Relaxed structures: amorphous Zr49Ti40Y11 oxide

A learned potential made each cell by melting and quenching, and DFT then relaxed it at 0 K.

A cell of the glass, with its volume free (O68Ti14Y4Zr17), relaxed in r2SCAN+rVV10:
103
Lattice="10.7366 0 0 0 10.7366 0 0 0 10.7366" pbc="T T T"
O 2.479 3.008 0.024
O 1.881 9.098 0.049
Ti 6.204 5.643 0.101
O 9.659 6.446 0.186
Zr 0.927 6.994 0.156
O 7.505 4.314 0.259
O 4.739 1.314 0.36
O 0.83 4.919 0.54
O 7.231 6.963 0.586
O 9.097 10.397 0.559
O 0.629 1.248 0.733
Zr 3.323 4.892 0.753
Zr 6.543 2.52 0.932
Zr 9.509 4.414 0.936
O 5.201 8.979 1.097
O 2.56 6.74 1.479
O 6.691 0.47 1.647
Ti 1.677 2.43 1.695
O 0.049 8.073 1.664
O 8.457 2.734 1.831
Zr 4.564 0.048 1.886
O 5.141 5.438 1.886
Ti 9.094 7.319 1.916
Y 0.847 10.133 1.9
Ti 3.96 7.836 1.961
O 7.986 8.779 1.995
O 3.075 9.369 2.359
O 2.641 1.133 2.477
O 2.528 4.034 2.491
Ti 8.253 10.602 2.512
O 9.042 5.548 2.6
O 0.166 3.33 2.677
O 5.615 2.774 2.95
O 9.817 0.604 3.031
Zr 9.159 2.771 3.74
Zr 5.692 4.785 3.74
O 4.301 7.595 3.752
Ti 1.253 4.513 3.922
O 9.528 7.604 3.856
O 5.067 10.671 3.879
O 7.678 1.337 3.991
O 6.734 6.511 3.997
O 1.02 9.843 3.991
O 7.63 4.081 4.26
O 1.386 6.297 4.332
O 7.862 9.72 4.251
O 3.86 4.897 4.649
Zr 5.767 1.699 4.78
Zr 8.532 6.065 4.798
Y 6.044 8.552 4.797
Y 2.924 10.461 4.94
O 10.014 4.458 4.969
Zr 0.254 8.398 5.061
O 1.648 3.484 5.274
Ti 8.471 0.211 5.444
Zr 3.171 6.745 5.41
O 3.866 1.75 5.492
O 9.589 1.851 5.698
O 5.664 3.595 5.82
O 2.161 8.438 5.808
O 7.584 7.797 6.101
O 9.966 9.961 6.11
O 6.923 0.668 6.324
Zr 3.419 3.592 6.312
O 10.08 7.008 6.405
O 4.693 9.658 6.367
O 1.641 0.457 6.528
O 5.056 6.83 6.545
O 7.847 5.312 6.78
Zr 9.52 3.75 6.878
O 2.656 5.625 6.964
Ti 0.072 0.737 7.123
Ti 6.333 4.035 7.539
Ti 6.945 7.057 7.589
O 7.872 2.955 7.696
O 0.037 2.544 7.868
O 4.489 4.297 8.006
Ti 4.685 9.556 8.133
O 8.928 0.508 8.186
O 5.623 2.227 8.19
O 2.509 2.846 8.163
Ti 9.97 6.937 8.172
O 10.383 5.094 8.294
Ti 7.205 1.119 8.352
O 3.215 8.317 8.404
Zr 4.093 6.339 8.463
O 8.361 7.666 8.688
O 5.732 8.034 8.708
O 6.337 5.563 8.798
O 0.52 0.035 8.9
O 3.428 0.075 8.938
O 0.581 7.856 8.965
O 6.203 10.425 8.961
Ti 1.929 9.544 9.106
Zr 1.088 3.877 9.261
Zr 4.017 2.215 9.398
O 2.396 5.56 9.602
Zr 9.738 1.077 10.086
O 7.644 1.669 10.094
O 10.126 3.102 10.233
O 4.503 6.466 10.499
Y 7.132 9.039 10.583
O 4.992 3.752 10.673

A cell of the glass, with its volume free (O68Ti14Y4Zr17), relaxed in r2SCAN+rVV10:
103
Lattice="10.6598 0 0 0 10.6598 0 0 0 10.6598" pbc="T T T"
Zr 1.042 6.353 0.326
Zr 10.091 1.509 0.382
O 6.933 2.156 0.486
Ti 9.459 8.36 0.488
Zr 6.755 10.609 0.522
Ti 9.019 4.633 0.587
O 5.545 6.739 0.831
O 2.941 5.74 0.87
O 5.186 9.37 1.044
O 4.375 3.261 1.068
O 0.218 4.645 1.151
O 7.31 4.9 1.249
O 9.536 6.682 1.17
O 7.799 8.905 1.273
O 2.816 10.209 1.493
O 8.554 0.573 1.647
O 9.095 3.081 1.985
O 5.855 0.902 2.232
O 0.559 1.251 2.197
O 10.338 9.219 2.243
O 1.461 7.079 2.309
Ti 1.331 10.243 2.384
Ti 7.503 2.151 2.461
Zr 3.436 6.257 2.744
Y 6.939 6.704 2.685
Zr 4.412 10.124 2.941
Zr 4.504 3.067 2.99
Y 0.424 3.346 3.118
O 2.613 4.194 3.144
O 5.158 5.271 3.228
Zr 8.451 9.788 3.23
O 3.977 8.102 3.401
Zr 10.554 7.081 3.533
O 6.482 3.169 3.55
O 8.679 7.725 3.584
O 6.492 9.258 3.624
O 3.611 1.38 3.654
O 7.923 1.067 4.01
O 2.228 9.99 3.971
O 8.091 5.154 4.208
O 0.099 5.219 4.284
O 2.815 6.272 4.779
O 6.246 6.832 4.891
O 0.765 8.183 4.958
O 4.296 3.704 5.112
O 1.536 2.877 5.176
O 9.309 2.951 5.202
Ti 2.667 4.431 5.212
Zr 6.234 4.803 5.185
O 9.072 9.718 5.21
O 4.457 9.937 5.213
O 0.426 0.766 5.32
Zr 2.602 0.973 5.433
Zr 2.93 8.313 5.357
Ti 9.267 4.876 5.597
Zr 6.242 8.641 5.578
Ti 7.741 1.565 5.805
Ti 0.079 9.694 5.857
O 6.589 2.849 6.248
Ti 10.605 2.324 6.504
O 6.87 10.637 6.539
O 10.035 6.44 6.602
O 2.143 9.851 6.574
O 3.996 1.598 6.731
O 7.853 5.19 6.757
O 4.548 8.033 6.788
O 5.19 5.15 6.946
O 2.593 4.802 7.013
O 10.639 4.067 7.1
O 7.621 8.23 7.103
O 9.001 1.359 7.22
O 2.028 7.261 7.326
O 1.253 1.619 7.616
O 10.276 9.465 7.614
Ti 0.868 5.708 7.689
Y 4.765 10.477 7.722
Zr 4.97 3.2 7.779
Zr 3.897 6.336 8.022
Zr 8.317 9.975 8.037
Zr 8.544 6.655 8.079
O 6.002 1.497 8.6
Y 1.578 9.047 8.771
O 3.425 2.625 9.036
O 6.649 3.878 8.971
O 6.077 6.868 9.034
O 10.433 6.27 9.084
O 3.081 10.6 9.119
Ti 1.984 1.391 9.247
O 1.998 5.447 9.302
Ti 7.454 2.345 9.446
O 4.528 4.88 9.429
O 6.208 9.588 9.356
O 3.609 7.907 9.495
O 8.75 8.405 9.459
O 8.377 0.53 9.746
O 8.156 5.588 9.795
O 0.513 0.265 9.947
O 9.205 3.114 10.035
Ti 6.284 5.418 10.214
Ti 5.223 8.151 10.265
Zr 2.975 3.932 10.534
O 1.372 2.573 10.611
O 0.631 8.306 10.608

A cell of the glass, with its volume free (O68Ti14Y4Zr17), relaxed in r2SCAN+rVV10:
103
Lattice="10.7942 0 0 0 10.7942 0 0 0 10.7942" pbc="T T T"
Zr 3.574 9.058 0.242
O 3.885 0.348 0.42
Zr 4.223 5.693 0.727
O 0.599 6.097 0.928
O 1.64 9.479 0.936
O 7.155 3.908 0.969
Y 9.3 4.74 1.067
O 8.558 6.788 1.207
O 1.88 2.499 1.355
O 10.791 0.443 1.463
Zr 3.794 2.157 1.518
O 3.042 7.245 1.522
Ti 7.123 7.791 1.6
O 7.437 9.68 1.735
O 4.972 9.01 1.901
O 6.156 1.734 2.066
O 4.026 4.16 2.115
O 9.075 2.426 2.207
O 5.682 6.49 2.154
Ti 0.788 9.964 2.591
Zr 0.458 2.245 2.676
Ti 7.431 2.915 2.677
O 0.003 8.238 2.779
O 10.727 4.428 2.881
Zr 0.807 6.343 2.873
Zr 5.897 10.621 2.897
O 4.004 0.801 2.997
O 8.005 4.771 3.18
Zr 3.916 7.927 3.276
O 7.509 7.661 3.501
O 1.414 0.652 3.586
O 2.408 9.162 3.6
O 2.639 5.959 3.68
O 9.855 10.408 3.844
O 2.207 3.086 4.114
Zr 6.51 5.935 4.088
Ti 3.475 4.389 4.204
O 7.297 0.24 4.292
Zr 9.297 8.405 4.316
O 5.398 4.142 4.384
O 10.109 6.418 4.496
O 4.909 9.623 4.47
O 7.69 2.699 4.594
Zr 3.108 0.128 4.739
Ti 9.006 0.973 4.733
O 10.331 2.431 4.708
Zr 9.348 4.374 4.869
O 4.83 6.952 4.914
O 4.799 1.452 5.399
O 7.646 5.698 5.71
Ti 5.969 2.699 5.779
O 10.694 8.557 5.836
O 8.14 8.941 5.84
O 0.331 4.698 5.955
O 2.28 7.111 6.047
O 3.235 4.334 6.081
Zr 1.521 3.026 6.191
O 2.094 1.071 6.293
Y 6.48 10.356 6.308
Ti 3.918 7.766 6.394
O 3.009 9.527 6.384
O 9.141 0.548 6.45
Zr 0.441 6.675 6.586
O 8.739 3.871 6.822
O 6.832 1.687 6.979
O 5.707 4.127 7.214
O 5.315 8.791 7.172
Zr 9.536 9.392 7.367
Ti 7.393 4.953 7.492
O 0.095 2.438 7.718
O 4.304 6.642 7.83
Ti 2.409 10.495 7.84
O 9.743 7.415 7.926
O 4.1 0.656 8.135
O 0.535 10.092 8.1
Y 8.696 2.04 8.167
O 2.422 3.274 8.173
Zr 3.862 4.751 8.259
O 1.256 5.986 8.34
O 7.686 9.688 8.287
O 7.359 6.561 8.439
Zr 5.865 7.97 8.894
O 7.727 3.861 9.09
Ti 1.087 2.545 9.192
O 2.729 9.263 9.201
O 1.77 0.945 9.567
Ti 8.878 7.27 9.637
Ti 4.908 0.801 9.691
O 9.618 0.814 9.797
O 6.764 1.478 9.79
O 5.336 4.919 9.828
O 9.713 5.729 9.87
O 5.498 9.814 9.906
Ti 0.916 5.429 10.028
O 9.743 8.898 10.093
Ti 6.39 3.372 10.236
O 2.793 5.064 10.18
Zr 0.401 10.36 10.271
O 4.592 2.609 10.408
O 0.24 3.707 10.359
O 4.609 7.397 10.362
O 7.263 8.074 10.446
Y 7.835 10.337 10.425

A cell of the glass, with its volume free (O66Ti13Y4Zr17), relaxed in r2SCAN+rVV10:
100
Lattice="10.6542 0 0 0 10.6542 0 0 0 10.6542" pbc="T T T"
O 5.088 2.421 0.005
O 2.402 3.258 0.116
O 3.322 8.874 0.072
O 5.587 10.258 0.053
Y 7.612 8.941 0.49
O 6.435 4.925 0.569
O 0.749 5.56 0.551
Zr 1.04 1.7 0.671
O 3.324 6.086 0.753
O 8.822 0.253 0.883
O 2.864 0.779 0.925
Ti 4.777 0.92 0.969
Ti 7.961 1.866 1.214
O 8.887 7.126 1.332
O 1.028 8.061 1.268
Ti 8.081 5.358 1.502
O 5.786 7.58 1.452
Zr 2.411 4.566 1.799
O 8.383 3.53 1.944
O 6.434 1.264 2.026
O 0.57 0.183 2.073
O 0.68 3.189 2.094
Ti 10.587 6.801 2.147
Y 2.447 9.481 2.101
O 8.147 9.256 2.717
Ti 9.472 10.54 2.689
O 4.29 0.578 2.925
O 9.575 5.317 2.878
O 1.477 5.808 3.045
O 8.877 1.544 3.136
O 3.113 3.093 3.138
O 4.228 5.437 3.087
Ti 5.184 7.143 3.077
O 7.023 5.988 3.207
Zr 9.92 3.378 3.505
O 3.661 8.144 3.499
O 6.018 3.386 3.793
O 10.59 7.668 3.758
Zr 5.984 1.357 4.069
Zr 2.878 1.31 4.263
Ti 4.182 4.139 4.383
O 1.875 10.177 4.384
O 5.984 8.05 4.478
Y 8.374 7.97 4.519
O 0.812 1.994 4.623
Ti 6.927 4.856 4.637
O 9.674 10.158 4.607
O 8.388 3.796 5.027
Zr 1.268 6.373 4.978
O 4.421 2.322 5.269
O 0.189 4.472 5.253
O 4.662 10.6 5.271
Ti 0.434 0.165 5.412
O 2.71 4.596 5.494
O 5.33 5.07 5.6
Zr 4.239 8.614 5.593
O 7.133 0.91 5.651
O 7.706 6.166 5.888
O 2.793 7.169 6.008
O 10.378 6.833 6.208
O 2.435 1.227 6.395
Zr 1.353 3.163 6.515
Zr 9.249 4.94 6.604
O 8.129 8.8 6.588
O 0.432 9.606 6.81
Zr 4.493 1.064 7.087
O 0.125 1.555 7.15
O 5.339 7.763 7.074
Ti 7.572 10.53 7.076
Y 4.074 5.6 7.364
O 3.436 9.662 7.439
O 8.269 3.465 7.91
O 2.765 3.593 7.886
O 0.038 4.008 7.872
Zr 7.239 7.301 7.909
O 5.939 10.397 7.912
O 5.378 2.645 8.018
Zr 10.291 7.972 8.009
Zr 1.579 0.011 8.204
O 8.646 0.673 8.212
O 8.994 6.194 8.199
O 6.301 5.578 8.454
Ti 9.564 2.246 8.606
O 0.776 6.4 8.83
O 3.366 1.051 8.885
O 3.714 7.097 9.008
O 8.658 8.503 9.126
O 1.139 8.875 9.108
Zr 4.553 9.111 9.114
Zr 6.578 3.676 9.291
Ti 3.618 2.938 9.434
O 4.452 4.569 9.503
O 0.473 0.825 9.626
O 6.191 7.918 9.628
Ti 10.381 4.953 9.717
O 7.856 2.31 10.129
O 10.383 3.089 10.148
Zr 1.977 7.271 10.259
O 8.766 5.083 10.437
Zr 5.138 6.288 10.488

A cell of the glass, with its volume free (O68Ti14Y4Zr17), relaxed in r2SCAN+rVV10:
103
Lattice="10.7188 0 0 0 10.7188 0 0 0 10.7188" pbc="T T T"
O 9.764 3.799 0.122
O 6.419 4.432 0.212
O 8.489 9.279 0.226
O 6.218 10.591 0.619
Zr 7.985 3.229 0.802
Ti 10.096 8.382 0.821
Zr 4.515 3.741 1.022
O 4.671 6.196 1.029
Ti 8.542 0.211 1.181
Zr 0.86 4.077 1.156
O 8.908 6.965 1.206
O 1.567 8.732 1.18
O 10.35 10.365 1.301
Zr 2.56 6.909 1.434
Zr 1.646 0.187 1.539
Zr 6.751 6.202 1.494
O 0.652 6.214 1.692
O 6.407 8.235 1.677
O 6.206 2.485 1.889
O 2.783 4.665 1.92
O 9.09 1.86 1.979
O 3.668 1.978 2.102
O 3.553 10.121 2.11
Zr 5.268 0.522 2.202
O 1.105 2.15 2.298
O 8.038 4.713 2.319
O 7.609 10.517 2.798
O 5.429 4.744 2.933
O 10.528 4.257 2.983
Zr 9.63 6.113 2.989
O 10.062 8.333 3.089
O 3.495 7.187 3.287
Ti 6.987 8.749 3.351
O 1.487 10.601 3.639
Zr 10.108 2.376 3.7
O 7.645 7.009 3.667
O 5.421 9.59 3.736
Ti 2.651 2.119 3.8
Ti 6.388 3.246 3.751
Ti 3.739 5.343 3.889
O 5.804 1.435 4.084
O 8.019 2.571 4.094
Zr 3.283 9.405 4.068
Ti 0.13 9.422 4.31
O 3.819 3.338 4.426
O 9.804 0.512 4.605
O 2.11 5.354 4.742
O 1.602 8.385 4.726
Zr 7.551 0.534 4.93
O 3.474 0.821 4.871
O 1.22 2.63 4.876
O 7.876 9.253 5.024
O 10.043 6.124 5.069
O 4.623 5.951 5.374
O 9.764 3.24 5.676
O 6.067 3.252 5.693
Ti 4.812 1.839 5.848
Zr 0.62 4.5 5.912
Zr 8.577 7.458 5.929
O 3.983 8.946 5.868
O 7.537 5.648 6.119
O 10.229 9.105 6.066
Y 2.701 7.119 6.211
O 5.837 0.407 6.439
O 8.202 1.354 6.618
Ti 5.868 6.227 6.705
Y 10.472 1.24 6.79
O 6.678 7.878 6.798
Y 8.041 3.7 6.998
O 1.631 5.574 7.34
O 3.979 2.483 7.475
O 1.162 2.792 7.643
Zr 5.106 9.32 7.557
O 4.38 7.253 7.745
O 10.044 4.862 7.791
O 9.532 7.4 7.754
O 1.431 8.02 7.82
Ti 10.499 9.058 7.944
O 1.15 0.016 8.048
O 5.77 5.089 8.15
O 9.378 10.423 8.277
O 3.723 10.54 8.254
O 9.417 2.422 8.495
O 6.713 2.638 8.5
Ti 0.407 6.358 8.53
Zr 7.736 0.841 8.595
Zr 2.492 1.462 8.775
Ti 5.025 3.307 8.797
O 6.76 9.821 8.78
Ti 0.04 3.53 9.071
Y 2.461 9.038 9.561
Zr 4.773 6.408 9.658
O 0.052 8.198 9.816
O 4.759 8.655 9.823
O 3.947 4.525 9.861
O 0.737 5.263 9.905
O 4.482 2.214 10.141
O 1.403 2.788 10.223
O 2.795 6.97 10.171
O 6.701 7.027 10.224
O 2.317 0.32 10.444
O 8.086 1.386 10.52
Ti 6.479 8.928 10.488

A cell of the glass, with its volume free (O68Ti14Y4Zr17), relaxed in r2SCAN+rVV10:
103
Lattice="10.7052 0 0 0 10.7052 0 0 0 10.7052" pbc="T T T"
Zr 0.351 9.018 0.192
O 0.729 7.051 0.39
O 2.501 9.104 0.43
O 9.66 0.24 0.468
O 3.265 3.389 0.489
Zr 5.018 7.071 0.672
O 8.691 3.267 0.838
O 8.872 6.214 0.784
Ti 0.673 1.181 0.886
Ti 4.241 1.809 0.972
O 3.06 6.114 1.011
Zr 7.858 9.439 1.066
O 2.53 1.094 1.242
O 1.099 4.603 1.442
Zr 6.733 3.87 1.498
O 5.338 5.368 1.824
O 9.6 8.638 1.899
O 0.764 10.204 1.906
Ti 1.322 6.494 1.988
O 4.547 8.437 2.028
O 0.226 2.364 2.148
Ti 10.008 4.084 2.087
Zr 3.492 4.421 2.252
Zr 2.883 9.954 2.331
O 4.959 2.897 2.408
O 4.531 0.473 2.492
O 7.162 7.729 2.491
Ti 8.798 6.851 2.594
O 6.94 10.338 2.65
O 8.007 5.066 2.813
O 10.465 5.952 2.864
O 7.302 2.585 3.035
O 1.722 8.148 3.014
O 2.575 5.898 3.58
Zr 5.815 8.726 3.686
Zr 5.962 1.236 3.767
O 9.784 3.608 3.821
Zr 0.017 9.556 3.804
O 2.605 3.44 3.866
O 1.815 0.209 3.98
O 9.415 7.918 4.199
O 9.772 0.498 4.271
Y 0.753 2.207 4.338
O 3.78 9.223 4.412
O 4.79 6.896 4.45
Ti 2.885 7.571 4.532
Zr 7.931 3.848 4.677
O 5.815 4.42 4.867
O 6.092 10.249 5.12
Ti 2.441 4.757 5.227
O 4.393 1.657 5.273
O 6.865 7.873 5.323
O 6.942 2.179 5.522
O 1.305 8.769 5.508
O 7.957 5.693 5.647
O 0.85 4.234 5.703
Ti 5.98 6.117 5.724
Y 2.791 10.679 5.972
O 2.608 6.601 6.074
Zr 8.834 7.561 6.053
Y 8.89 1.05 6.239
Ti 5.126 3.056 6.175
O 0.76 1.264 6.385
O 9.15 3.283 6.363
O 3.635 4.089 6.402
O 9.38 9.488 6.484
O 10.531 6.626 6.646
Zr 6.184 9.198 6.911
O 5.136 7.284 7.061
Zr 10.216 4.669 7.302
Ti 1.144 7.898 7.26
O 6.143 4.892 7.361
O 7.35 0.062 7.59
O 2.824 8.793 7.621
O 7.709 8.084 7.883
O 5.199 2.604 8.016
O 2.776 0.856 8.052
O 4.945 10.215 8.067
Ti 3.677 6.943 8.181
O 9.704 0.901 8.422
Zr 0.964 1.623 8.373
O 0.935 3.744 8.363
O 1.847 6.551 8.488
Zr 8.957 9.668 8.54
O 0.256 8.837 8.558
O 9.108 5.663 8.746
Ti 5.695 4.289 8.948
O 7.723 2.498 9.035
Zr 6.088 1.066 9.055
O 4.101 5.265 9.098
Zr 3.205 9.964 9.379
O 4.202 7.905 9.615
O 1.246 0.105 9.887
Ti 8.144 6.639 9.937
Y 1.95 4.92 10.047
O 7.532 0.122 10.191
Ti 8.916 1.835 10.186
O 0.063 2.385 10.242
O 6.642 5.342 10.211
O 9.091 8.451 10.156
O 4.594 0.432 10.394
O 5.783 2.703 10.664
O 6.721 8.021 10.701
